Relaxed structures from a DFT study of a regular O atom near the interface of HfO2/SiO2 on Si(001)

They can include metastable forms and reference structures, such as a clean host or a free molecule. Learned potentials proposed many of the starting structures, and made any amorphous part.

A reaction's end (H5Hf33O130Si122, charge +1), relaxed in r2SCAN:
290
Lattice="10.8885 0 0 0 10.8885 0 1.0762 -0.3654 37.9438" pbc="T T T"
O 2.844 2.742 0.15
Si 2.29 6.877 0.225
O 8.279 8.142 0.185
Si 9.386 9.325 0.238
Si 4.066 3.816 0.268
Si 1.578 1.745 0.397
Si 4.101 9.423 0.42
Si 7.504 1.818 0.534
Si 7.18 6.978 0.467
Si 9.174 3.598 0.581
H 0.781 7.29 0.749
Si 2.82 0.081 1.605
Si 8.448 0.056 1.715
Si 5.68 2.769 1.651
Si 5.621 8.204 1.728
Si 10.926 8.307 1.739
Si 0.082 2.77 1.833
Si 3.095 5.408 1.766
Si 8.28 5.394 1.779
Si 4.261 1.392 2.983
Si 1.571 9.563 3.03
Si 7.008 9.59 3.044
Si 1.523 4.161 3.067
Si 4.354 6.828 3.145
Si 9.698 6.779 3.071
Si 9.776 1.307 3.19
Si 6.918 4.108 3.156
Si 5.611 0.039 4.393
Si 8.34 2.713 4.443
Si 2.913 2.756 4.377
Si 2.911 8.185 4.414
Si 8.35 8.195 4.41
Si 0.24 -0.037 4.503
Si 0.201 5.497 4.46
Si 5.641 5.469 4.542
Si 1.596 1.386 5.797
Si 6.97 1.373 5.788
Si 4.236 4.092 5.809
Si 9.718 4.093 5.789
Si 7.029 6.842 5.835
Si 1.553 6.852 5.802
Si 9.721 9.51 5.81
Si 4.277 9.555 5.781
Si 8.349 0.011 7.127
Si 5.624 2.739 7.144
Si 11.089 2.735 7.146
Si 2.899 5.478 7.149
Si 2.938 0.03 7.171
Si 8.381 5.457 7.178
Si 5.641 8.2 7.163
Si 11.078 8.169 7.178
Si 4.305 1.389 8.534
Si 9.704 1.37 8.492
Si 1.55 4.122 8.505
Si 6.984 4.09 8.509
Si 4.276 6.816 8.513
Si 1.556 9.54 8.511
Si 7.017 9.556 8.518
Si 9.732 6.815 8.552
Si 11.043 -0.013 9.845
Si 2.945 2.792 9.849
Si 5.682 0.035 9.881
Si 8.334 2.716 9.865
Si 5.637 5.454 9.877
Si 11.086 5.45 9.899
Si 2.934 8.19 9.872
Si 8.356 8.185 9.893
Si 1.553 1.388 11.086
Si 9.671 4.092 11.209
Si 1.571 6.829 11.233
Si 6.978 6.823 11.239
Si 4.343 9.544 11.21
Si 7.015 1.367 11.302
Si 4.306 4.112 11.288
Si 9.694 9.544 11.283
Si 2.958 0.094 12.416
Si 11.05 2.663 12.444
Si 2.954 5.523 12.618
Si 8.329 5.468 12.592
Si 5.67 8.192 12.645
Si 11.099 8.182 12.596
Si 8.318 -0.031 12.711
Si 5.667 2.736 12.675
Si 1.519 4.048 13.72
Si 1.66 9.615 13.76
Si 4.27 1.317 13.947
Si 9.778 1.33 13.939
Si 9.724 6.822 13.948
Si 7.003 4.127 14.047
Si 4.243 6.927 14.058
Si 6.991 9.49 14.172
Si 2.615 2.526 15.078
Si 10.933 5.19 15.089
Si 0.549 0.19 15.182
Si 8.722 2.971 15.202
Si 3.269 8.778 15.237
Si 5.837 5.773 15.325
Si 5.084 10.407 15.26
Si 8.232 7.853 15.476
O 1.557 1.4 15.62
O 9.839 4.088 15.685
O 7.048 6.773 15.772
H 0.843 5.818 16.163
O 3.05 3.351 16.405
O 8.175 2.185 16.522
O 11.19 10.249 16.576
H 5.36 -0.045 16.659
O 5.088 5.427 16.726
O 2.477 8.648 16.695
O 8.904 8.109 16.956
Si 1.275 9.362 17.551
O 6.47 3.571 17.865
Si 7.848 2.73 18.014
Si 2.585 3.392 17.958
O 10.021 5.918 17.975
O 1.059 3.983 18.071
Si 5.304 4.66 18.126
Si 9.778 7.507 18.199
O 11.216 8.247 18.235
O 2.681 1.9 18.548
O 9.216 3.481 18.503
O 3.82 4.217 18.642
Si 10.494 4.504 18.642
O 1.963 10.265 18.7
O 7.419 1.527 18.976
O 5.946 5.585 19.29
Si 2.074 0.773 19.519
O 8.992 7.74 19.625
O 0.576 1.302 19.882
O 6.672 10.08 19.973
Si 7.535 0.555 20.248
O 10.725 4.766 20.209
O 9.136 0.277 20.405
Si 6.391 5.199 20.802
O 2.944 0.598 20.863
Si 10.392 1.049 21.038
O 7.835 4.544 21.07
Si 9.199 8.002 21.218
Hf 6.004 8.812 21.305
O 5.291 4.163 21.429
O 6.387 6.673 21.503
O 7.094 1.212 21.648
O 3.26 5.768 21.65
O 10.373 8.965 21.563
Hf 9.721 4.477 21.819
O 10.032 2.431 21.885
O 4.152 8.242 21.875
O 7.862 8.584 22.049
O 9.328 6.593 22.075
O 1.553 7.706 22.136
O 2.855 3.153 22.158
Si 3.894 4.375 22.181
O 11.039 0.29 22.319
Si 3.017 7.194 22.357
O 5.392 10.291 22.567
Hf 3.157 1.044 22.777
O 11.298 4.826 23.132
Hf 0.696 9.244 23.105
Hf 7.587 6.648 23.323
O 2.586 9.967 23.275
Hf 6.584 0.857 23.53
O 4.91 1.97 23.575
O 1.594 1.821 23.719
O 3.845 4.611 23.838
O 6.476 5.017 23.807
Hf 10.438 1.549 23.938
O 8.865 4.874 23.94
O 8.413 1.994 23.998
O 3.348 7.216 24.033
O 5.884 7.625 24.03
Hf 4.44 9.201 24.111
Hf 1.851 3.836 24.155
O 11.467 7.839 24.644
Hf 10.437 6.042 24.716
O 10.64 10.612 24.719
O 8.738 7.464 24.775
O 6.225 10.152 24.881
O 3.722 0.345 25.045
Hf 7.511 3.616 24.999
Hf 5.045 5.933 24.967
O 11.002 3.083 25.241
O 6.587 1.677 25.54
O 1.384 5.488 25.453
Hf 4.548 2.21 25.707
O 2.721 3.019 25.882
O 5.595 4.021 25.921
Hf 2.158 7.327 25.99
O 3.719 8.78 26.016
O 6.708 6.277 26.309
O 3.764 6.033 26.491
O 8.611 9.777 26.509
O 9.795 6 26.594
Hf 6.828 -0.238 26.74
O 1.461 0.784 26.837
Hf 8.306 7.593 26.765
Hf 10.529 10.429 26.769
O 8.003 3.76 26.896
O 1.284 9.127 26.854
Hf 3.027 10.483 26.884
O 9.932 1.461 27.02
Hf 0.941 2.723 27.13
O 4.695 0.899 27.342
O 6.507 8.817 27.538
Hf 6.516 4.92 27.873
O 9.98 7.948 28.007
O 1.941 6.903 28.055
O 7.274 1.136 28.18
O 10.397 3.918 28.193
O 2.246 3.791 28.301
Hf 8.884 2.5 28.362
O 4.909 3.67 28.44
Hf 3.383 5.476 28.46
O 8.029 6.174 28.537
Hf 9.961 5.862 28.728
O 5.228 6.392 28.83
O 2.774 9.721 28.849
O 10.625 10.338 28.861
Hf 0.839 8.518 28.958
Hf 5.606 1.884 29.182
O 0.93 1.867 29.341
O 7.3 3.468 29.392
Hf 5.787 8.326 29.363
O 5.416 10.479 29.637
O 3.739 1.505 29.889
O 11.066 6.947 30.108
Hf 2.365 2.967 30.174
O 9.279 1.879 30.265
O 2.913 5.118 30.354
O 7.402 8.209 30.354
Hf 3.613 10.364 30.492
Hf 10.903 0.492 30.568
O 9.536 4.661 30.731
O 4.418 8.467 30.863
O 0.931 9.367 30.873
O 5.862 2.498 31.231
Hf 7.933 3.24 31.373
O 1.953 0.862 31.596
O 1.063 3.697 31.628
Si 10.582 4.505 31.94
Si 7.72 8.42 31.921
O 3.512 3.389 32.051
O 7.09 4.926 32.071
Hf 11.171 7.871 32.114
O 2.408 7.218 32.226
O 9.181 7.873 32.218
O 9.892 0.087 32.273
O 7.459 9.966 32.295
Hf 2.515 5.191 32.401
Si 4.838 2.606 32.498
O 7.824 1.717 32.636
O 11.237 5.82 32.6
O 6.51 7.598 32.736
O 3.234 9.842 32.677
Si 8.417 0.25 32.906
O 4.265 1.132 32.898
O 4.741 5.945 32.93
Hf 4.081 7.956 32.898
Si 2.759 0.476 32.975
O 9.781 3.591 33.058
Si 6.39 5.945 33.072
O 5.442 3.323 33.84
O 11.266 8.658 33.948
O 1.939 0.767 34.306
O 2.413 5.205 34.372
O 8.269 0.056 34.535
O 7.21 5.856 34.49
Si 9.993 3.429 34.708
O 3.448 7.633 34.783
O 11.515 2.876 35.07
O 3.491 2.539 35.341
O 8.8 2.504 35.254
O 9.65 4.898 35.286
O 9.318 7.441 35.273
Si 1.961 1.948 35.422
Si 5.118 2.791 35.355
Si 2.489 6.457 35.37
Si 10.815 8.106 35.379
Si 7.816 1.238 35.533
O 6.202 1.565 35.51
Si 8.504 6.051 35.457
O 1.022 6.989 35.836
O 5.454 3.784 36.62
O 10.828 9.221 36.611
O 3.057 5.81 36.778
O 1.858 1.263 36.897
O 8.15 0.78 37.047
O 7.858 5.991 36.957
H 5.806 9.597 37.131
H 10.756 3.665 37.207
O 4.038 7.937 37.91

A reaction's end (H5Hf33O130Si122, charge +1), relaxed in r2SCAN:
290
Lattice="10.8885 0 0 0 10.8885 0 1.0762 -0.3654 37.9438" pbc="T T T"
O 2.867 2.718 0.112
O 8.348 8.078 0.134
Si 4.042 3.847 0.271
Si 9.488 9.234 0.281
Si 1.606 1.724 0.411
Si 1.996 7.057 0.396
Si 4.107 9.371 0.396
Si 7.214 6.961 0.497
Si 7.526 1.8 0.566
Si 9.198 3.574 0.613
Si 2.838 0.039 1.599
Si 5.683 2.776 1.643
Si 0.255 8.144 1.581
Si 8.495 0.009 1.698
Si 3.035 5.453 1.703
Si 5.644 8.193 1.727
Si 0.121 2.757 1.849
Si 8.32 5.38 1.799
Si 4.282 1.369 2.964
Si 9.789 6.783 3.013
Si 1.55 9.538 3.01
Si 7.046 9.566 3.037
Si 1.573 4.152 3.067
Si 4.353 6.798 3.112
Si 9.797 1.284 3.183
Si 6.933 4.096 3.154
Si 5.641 0.022 4.375
Si 2.941 2.731 4.369
Si 8.36 2.697 4.43
Si 0.229 5.48 4.444
Si 2.929 8.182 4.383
Si 8.41 8.164 4.372
Si 5.652 5.463 4.526
Si 0.266 10.837 4.496
Si 1.618 1.372 5.787
Si 6.992 1.358 5.776
Si 4.261 4.076 5.796
Si 9.742 4.081 5.772
Si 1.581 6.841 5.781
Si 7.063 6.831 5.802
Si 4.299 9.538 5.759
Si 9.744 9.495 5.795
Si 8.371 -0.006 7.112
Si 0.224 2.724 7.132
Si 5.647 2.726 7.133
Si 2.921 5.466 7.133
Si 5.671 8.187 7.138
Si 2.963 0.014 7.155
Si 8.401 5.444 7.158
Si 0.216 8.155 7.161
Si 4.325 1.376 8.52
Si 9.726 1.357 8.476
Si 1.571 4.113 8.492
Si 7.008 4.079 8.495
Si 4.303 6.805 8.492
Si 9.753 6.803 8.534
Si 1.58 9.526 8.497
Si 7.037 9.544 8.504
Si 11.066 -0.025 9.829
Si 2.965 2.781 9.835
Si 5.703 0.023 9.868
Si 8.356 2.704 9.851
Si 5.658 5.443 9.861
Si 11.107 5.441 9.884
Si 2.959 8.177 9.856
Si 8.378 8.174 9.877
Si 1.572 1.377 11.073
Si 9.691 4.082 11.195
Si 1.593 6.819 11.219
Si 6.998 6.814 11.224
Si 4.362 9.534 11.198
Si 7.035 1.356 11.288
Si 4.326 4.102 11.273
Si 9.715 9.533 11.269
Si 2.976 0.084 12.405
Si 11.069 2.653 12.432
Si 2.973 5.512 12.605
Si 8.349 5.46 12.578
Si 5.688 8.181 12.632
Si 11.119 8.172 12.583
Si 8.338 -0.041 12.698
Si 5.686 2.726 12.66
Si 1.535 4.039 13.71
Si 1.677 9.607 13.751
Si 4.288 1.31 13.937
Si 9.794 1.324 13.929
Si 9.741 6.814 13.938
Si 7.021 4.12 14.031
Si 4.26 6.918 14.048
Si 7.008 9.482 14.159
Si 2.63 2.517 15.066
Si 10.948 5.181 15.077
Si 0.566 0.185 15.169
Si 8.738 2.969 15.189
Si 3.285 8.77 15.227
Si 5.101 10.398 15.249
Si 5.856 5.766 15.311
Si 8.245 7.847 15.463
O 1.576 1.391 15.619
O 9.855 4.082 15.687
O 7.066 6.763 15.772
H 0.854 5.807 16.157
O 3.059 3.344 16.4
O 8.181 2.192 16.515
H 5.377 -0.057 16.649
O 11.202 10.246 16.569
O 5.109 5.413 16.717
O 2.493 8.645 16.693
O 8.912 8.108 16.952
Si 1.287 9.358 17.538
Si 2.591 3.391 17.947
O 6.472 3.557 17.893
Si 7.857 2.726 18.006
O 10.027 5.919 17.98
O 1.065 3.981 18.074
Si 5.308 4.655 18.119
Si 9.787 7.51 18.19
O 11.226 8.247 18.235
O 9.22 3.48 18.509
O 2.684 1.903 18.552
O 3.822 4.219 18.637
Si 10.499 4.503 18.634
O 1.967 10.261 18.698
O 7.447 1.512 18.967
O 5.941 5.583 19.291
Si 2.069 0.772 19.507
O 9.004 7.742 19.627
O 0.569 1.298 19.874
O 6.67 10.082 19.977
Si 7.536 0.556 20.248
O 10.724 4.763 20.208
O 9.131 0.267 20.437
Si 6.378 5.196 20.801
O 2.932 0.602 20.862
Si 10.396 1.048 21.038
O 7.824 4.55 21.088
Si 9.195 8 21.218
Hf 5.996 8.807 21.296
O 5.28 4.161 21.436
O 6.366 6.667 21.51
O 7.08 1.222 21.642
O 10.355 8.972 21.588
O 3.251 5.771 21.662
Hf 9.717 4.481 21.809
O 10.031 2.43 21.89
O 4.145 8.247 21.901
O 7.848 8.573 22.045
O 9.326 6.594 22.082
O 1.544 7.71 22.147
O 2.837 3.16 22.164
Si 3.884 4.376 22.186
O 11.06 0.3 22.32
Si 3.007 7.196 22.368
O 5.399 10.283 22.568
Hf 3.135 1.05 22.768
O 11.285 4.83 23.14
Hf 0.69 9.251 23.112
Hf 7.574 6.641 23.317
O 2.583 9.973 23.284
Hf 6.573 0.861 23.521
O 4.894 1.965 23.571
O 1.587 1.831 23.736
O 3.837 4.607 23.848
O 6.462 5.015 23.825
Hf 10.43 1.56 23.931
O 8.853 4.876 23.949
O 8.403 1.997 24.001
O 3.334 7.213 24.047
O 5.873 7.619 24.043
Hf 4.436 9.2 24.109
Hf 1.839 3.845 24.162
Hf 10.422 6.048 24.717
O 11.453 7.847 24.655
O 10.627 10.623 24.719
O 8.716 7.463 24.779
O 6.212 10.157 24.887
Hf 7.502 3.619 25.005
Hf 5.031 5.935 24.979
O 3.709 0.352 25.06
O 10.988 3.088 25.249
O 6.572 1.684 25.538
O 1.367 5.495 25.462
Hf 4.533 2.216 25.698
O 2.707 3.03 25.898
O 5.582 4.025 25.942
Hf 2.145 7.334 25.994
O 3.706 8.786 26.02
O 6.684 6.295 26.331
O 3.749 6.037 26.508
O 8.602 9.78 26.512
O 9.776 6.01 26.6
Hf 6.821 -0.228 26.739
O 1.449 0.793 26.849
Hf 8.29 7.599 26.767
Hf 10.519 10.442 26.764
O 7.985 3.774 26.905
O 1.272 9.137 26.861
Hf 3.02 10.492 26.887
O 9.916 1.47 27.026
Hf 0.929 2.734 27.134
O 4.68 0.918 27.351
O 6.494 8.84 27.565
Hf 6.495 4.933 27.884
O 9.966 7.95 28.019
O 1.921 6.912 28.063
O 7.253 1.144 28.187
O 10.378 3.928 28.202
O 2.222 3.813 28.317
Hf 8.863 2.511 28.359
O 4.884 3.698 28.472
Hf 3.369 5.491 28.476
O 8.015 6.18 28.552
Hf 9.946 5.871 28.728
O 5.207 6.418 28.852
O 2.772 9.72 28.859
O 10.611 10.345 28.86
Hf 0.828 8.529 28.953
Hf 5.58 1.892 29.183
O 0.911 1.883 29.344
O 7.28 3.478 29.395
Hf 5.763 8.352 29.386
O 5.388 10.493 29.665
O 3.71 1.515 29.889
O 11.052 6.957 30.122
Hf 2.345 2.979 30.18
O 9.263 1.896 30.264
O 2.888 5.141 30.379
O 7.369 8.233 30.389
Hf 3.581 10.381 30.511
Hf 10.88 0.508 30.56
O 9.521 4.674 30.76
O 4.403 8.487 30.916
O 0.926 9.374 30.871
O 5.842 2.491 31.232
Hf 7.908 3.256 31.368
O 1.925 0.87 31.596
O 1.05 3.705 31.651
Si 10.569 4.515 31.965
Si 7.7 8.426 31.956
O 3.503 3.396 32.052
O 7.037 4.939 32.053
Hf 11.151 7.873 32.084
O 2.38 7.221 32.249
O 9.165 7.867 32.223
O 9.874 0.092 32.26
Hf 2.511 5.189 32.416
O 7.45 9.967 32.361
Si 4.821 2.599 32.502
O 7.817 1.734 32.627
O 11.233 5.826 32.635
O 3.175 9.847 32.711
O 6.499 7.597 32.778
Si 8.414 0.274 32.919
O 4.233 1.124 32.881
Hf 4.032 7.981 32.925
Si 2.717 0.491 32.987
O 4.703 5.97 32.973
O 9.766 3.621 33.096
Si 6.357 5.943 33.08
O 5.427 3.317 33.838
O 11.209 8.718 33.927
O 1.889 0.796 34.305
O 2.444 5.154 34.419
O 7.188 5.797 34.491
O 8.32 0.131 34.552
Si 9.988 3.458 34.739
O 3.303 7.656 34.822
O 11.503 2.904 35.092
O 9.195 7.492 35.231
O 3.478 2.535 35.322
O 8.746 2.612 35.288
O 9.722 4.993 35.291
Si 10.663 8.195 35.315
Si 1.951 1.953 35.449
Si 5.105 2.801 35.368
Si 2.487 6.405 35.405
O 6.2 1.582 35.517
H 11.091 5.97 35.509
Si 8.442 6.064 35.475
Si 7.817 1.288 35.563
O 11.659 6.79 35.576
O 5.423 3.819 36.604
O 10.903 9.139 36.606
O 1.858 1.257 36.905
O 2.735 5.936 36.919
O 8.182 0.806 37.047
O 7.857 5.974 36.973
H 5.824 9.573 37.121
H 10.748 3.629 37.22
O 4.108 7.858 37.852

A reaction's end (H5Hf33O130Si122, charge +1), relaxed in HSE06:
290
Lattice="10.8885 0 0 0 10.8885 0 1.0762 -0.3654 37.9438" pbc="T T T"
O 2.945 8.309 0.009
O 2.844 2.73 0.184
Si 2.283 6.879 0.243
O 8.283 8.134 0.219
Si 4.062 3.803 0.288
Si 9.386 9.316 0.257
Si 1.581 1.73 0.418
Si 4.096 9.419 0.445
Si 7.181 6.974 0.486
Si 7.499 1.811 0.56
Si 9.166 3.586 0.614
H 0.763 7.273 0.76
Si 2.822 0.077 1.629
Si 8.444 0.045 1.73
Si 5.676 2.762 1.673
Si 5.619 8.196 1.744
Si 0.081 2.756 1.848
Si 3.09 5.399 1.777
Si 8.275 5.388 1.799
Si 10.927 8.297 1.754
Si 4.26 1.386 3.002
Si 1.572 9.555 3.044
Si 1.52 4.152 3.077
Si 9.696 6.772 3.083
Si 7.006 9.581 3.057
Si 9.774 1.295 3.201
Si 6.913 4.102 3.171
Si 4.352 6.816 3.154
Si 5.611 0.031 4.401
Si 8.339 2.705 4.447
Si 2.91 2.75 4.387
Si 2.911 8.175 4.42
Si 8.348 8.186 4.418
Si 0.199 5.488 4.467
Si 0.238 10.841 4.512
Si 5.637 5.461 4.553
Si 1.593 1.379 5.8
Si 6.969 1.367 5.79
Si 4.233 4.085 5.815
Si 9.716 4.085 5.79
Si 1.551 6.845 5.804
Si 7.027 6.835 5.84
Si 4.275 9.547 5.785
Si 9.718 9.502 5.815
Si 8.347 0.005 7.125
Si 5.622 2.732 7.143
Si 11.087 2.728 7.144
Si 2.896 5.473 7.149
Si 2.937 0.023 7.17
Si 8.38 5.45 7.176
Si 5.639 8.194 7.163
Si 11.077 8.162 7.177
Si 4.303 1.383 8.53
Si 9.702 1.365 8.487
Si 1.547 4.116 8.5
Si 6.983 4.084 8.504
Si 4.274 6.811 8.508
Si 9.731 6.808 8.547
Si 1.555 9.533 8.506
Si 7.016 9.551 8.513
Si 11.042 -0.018 9.833
Si 2.943 2.788 9.839
Si 5.682 0.029 9.873
Si 8.332 2.711 9.857
Si 5.635 5.448 9.865
Si 11.086 5.445 9.89
Si 2.934 8.187 9.864
Si 8.355 8.18 9.882
Si 1.551 1.382 11.07
Si 9.67 4.088 11.196
Si 1.571 6.825 11.22
Si 6.975 6.819 11.222
Si 4.343 9.539 11.199
Si 7.014 1.362 11.29
Si 4.304 4.108 11.274
Si 9.693 9.54 11.268
Si 2.958 0.091 12.397
Si 11.048 2.656 12.425
Si 2.956 5.522 12.601
Si 8.328 5.467 12.57
Si 5.67 8.185 12.629
Si 11.097 8.178 12.576
Si 8.317 -0.037 12.693
Si 5.664 2.733 12.655
Si 1.519 4.045 13.695
Si 1.661 9.611 13.736
Si 4.269 1.314 13.926
Si 9.775 1.325 13.919
Si 9.72 6.821 13.924
Si 7.002 4.127 14.018
Si 4.246 6.923 14.043
Si 6.993 9.482 14.15
Si 2.612 2.525 15.053
Si 10.926 5.184 15.055
Si 0.551 0.188 15.152
Si 8.715 2.97 15.172
Si 3.273 8.778 15.208
Si 5.086 10.401 15.227
Si 5.844 5.77 15.306
Si 8.234 7.851 15.458
O 1.553 1.4 15.579
O 9.83 4.087 15.641
O 7.051 6.772 15.744
H 0.827 5.806 16.137
O 3.034 3.345 16.385
O 8.162 2.197 16.496
O 11.201 10.253 16.548
H 5.363 -0.057 16.626
O 5.111 5.409 16.709
O 2.487 8.659 16.669
O 8.907 8.104 16.937
Si 1.286 9.371 17.523
Si 2.575 3.397 17.937
O 6.461 3.547 17.877
Si 7.851 2.728 17.993
O 10.034 5.931 17.969
O 1.057 3.997 18.057
Si 5.306 4.649 18.113
Si 9.788 7.517 18.181
O 11.224 8.257 18.203
O 2.66 1.911 18.537
O 9.211 3.496 18.465
O 3.816 4.218 18.612
Si 10.491 4.511 18.627
O 1.969 10.272 18.674
O 7.457 1.513 18.953
O 5.941 5.57 19.281
Si 2.064 0.776 19.501
O 9.017 7.758 19.613
O 11.451 1.28 19.871
O 6.667 10.086 19.959
Si 7.533 0.555 20.237
O 10.706 4.75 20.196
O 9.127 0.268 20.424
O 2.935 0.612 20.844
Si 6.38 5.198 20.797
Si 10.389 1.042 21.037
O 7.82 4.546 21.078
Si 9.199 7.998 21.21
Hf 5.999 8.81 21.284
O 5.276 4.173 21.428
O 6.373 6.671 21.492
O 7.077 1.218 21.627
O 10.36 8.957 21.596
O 3.251 5.779 21.659
Hf 9.711 4.476 21.812
O 10.033 2.425 21.88
O 4.156 8.248 21.877
O 7.853 8.568 22.025
O 9.318 6.586 22.057
O 1.56 7.724 22.139
O 2.849 3.17 22.163
Si 3.886 4.389 22.185
O 11.042 0.292 22.318
Si 3.019 7.207 22.362
O 5.417 10.274 22.564
Hf 3.138 1.055 22.757
O 11.277 4.82 23.134
Hf 0.702 9.253 23.113
Hf 7.578 6.647 23.311
O 2.597 9.981 23.268
Hf 6.58 0.862 23.513
O 4.892 1.951 23.563
O 1.586 1.835 23.706
O 3.842 4.619 23.84
O 6.472 5.022 23.817
Hf 10.438 1.56 23.93
O 8.856 4.88 23.933
O 8.408 2.001 23.992
O 3.349 7.228 24.035
O 5.882 7.621 24.036
Hf 4.446 9.209 24.111
Hf 1.845 3.846 24.159
O 11.464 7.846 24.647
Hf 10.428 6.049 24.71
O 10.645 10.631 24.722
O 8.73 7.454 24.767
O 6.224 10.167 24.881
Hf 7.504 3.623 25.004
Hf 5.045 5.933 24.977
O 3.717 0.345 25.061
O 11.006 3.079 25.244
O 1.377 5.5 25.441
O 6.577 1.69 25.517
Hf 4.539 2.205 25.692
O 2.715 3.022 25.877
O 5.589 4.023 25.926
Hf 2.156 7.332 25.993
O 3.711 8.787 26.013
O 6.704 6.281 26.32
O 3.755 6.041 26.495
O 8.619 9.78 26.506
O 9.79 6.009 26.59
Hf 6.837 -0.23 26.736
Hf 8.308 7.592 26.762
Hf 10.537 10.443 26.772
O 1.464 0.788 26.851
O 7.991 3.762 26.904
O 1.286 9.134 26.862
Hf 3.028 10.485 26.895
O 9.939 1.47 27.036
Hf 0.94 2.725 27.136
O 4.695 0.918 27.34
O 6.52 8.834 27.547
Hf 6.517 4.929 27.882
O 9.983 7.942 28.008
O 1.936 6.905 28.053
O 7.268 1.15 28.17
O 10.393 3.925 28.195
O 2.247 3.79 28.306
Hf 8.88 2.509 28.368
O 4.913 3.692 28.463
Hf 3.383 5.479 28.465
O 8.033 6.18 28.537
Hf 9.965 5.872 28.724
O 5.222 6.41 28.832
O 2.777 9.722 28.861
O 10.629 10.336 28.86
Hf 0.838 8.522 28.96
Hf 5.604 1.891 29.183
O 0.928 1.873 29.36
O 7.3 3.469 29.403
Hf 5.794 8.341 29.37
O 5.412 10.486 29.631
O 3.742 1.512 29.896
O 11.063 6.952 30.109
Hf 2.367 2.974 30.182
O 9.268 1.87 30.263
O 2.901 5.117 30.355
O 7.401 8.228 30.37
Hf 3.617 10.374 30.501
Hf 10.898 0.491 30.57
O 9.546 4.639 30.763
O 4.435 8.487 30.878
O 0.917 9.367 30.875
O 5.87 2.49 31.245
Hf 7.936 3.239 31.383
O 1.956 0.853 31.604
O 1.08 3.696 31.649
Si 7.731 8.428 31.933
O 3.53 3.402 32.047
Si 10.597 4.495 31.965
O 7.098 4.921 32.097
Hf 11.176 7.868 32.12
O 2.423 7.223 32.235
O 9.19 7.88 32.218
O 9.898 0.095 32.28
O 7.473 9.97 32.319
Hf 2.526 5.198 32.408
Si 4.841 2.606 32.505
O 7.843 1.722 32.65
O 11.255 5.82 32.597
O 6.53 7.6 32.748
O 3.242 9.849 32.684
Si 8.43 0.256 32.922
O 4.257 1.139 32.901
O 4.762 5.96 32.945
Hf 4.094 7.962 32.908
Si 2.758 0.476 32.984
O 9.817 3.591 33.098
Si 6.408 5.951 33.089
O 5.434 3.312 33.856
O 11.26 8.648 33.96
O 1.941 0.77 34.314
O 2.43 5.224 34.379
O 8.284 0.062 34.55
O 7.225 5.864 34.506
Si 10.013 3.426 34.744
O 3.466 7.644 34.794
O 11.531 2.872 35.115
O 8.824 2.495 35.28
O 9.651 4.888 35.322
O 9.334 7.429 35.297
Si 1.972 1.932 35.446
O 3.5 2.518 35.365
Si 5.124 2.776 35.37
Si 2.509 6.471 35.377
Si 10.826 8.102 35.395
O 6.22 1.564 35.518
Si 8.513 6.047 35.481
Si 7.831 1.238 35.551
O 1.043 6.998 35.845
O 5.452 3.762 36.642
O 10.831 9.207 36.633
O 3.071 5.827 36.788
O 1.875 1.237 36.914
O 7.86 5.996 36.975
O 8.15 0.786 37.068
H 10.738 3.65 37.237
H 5.791 9.587 37.15
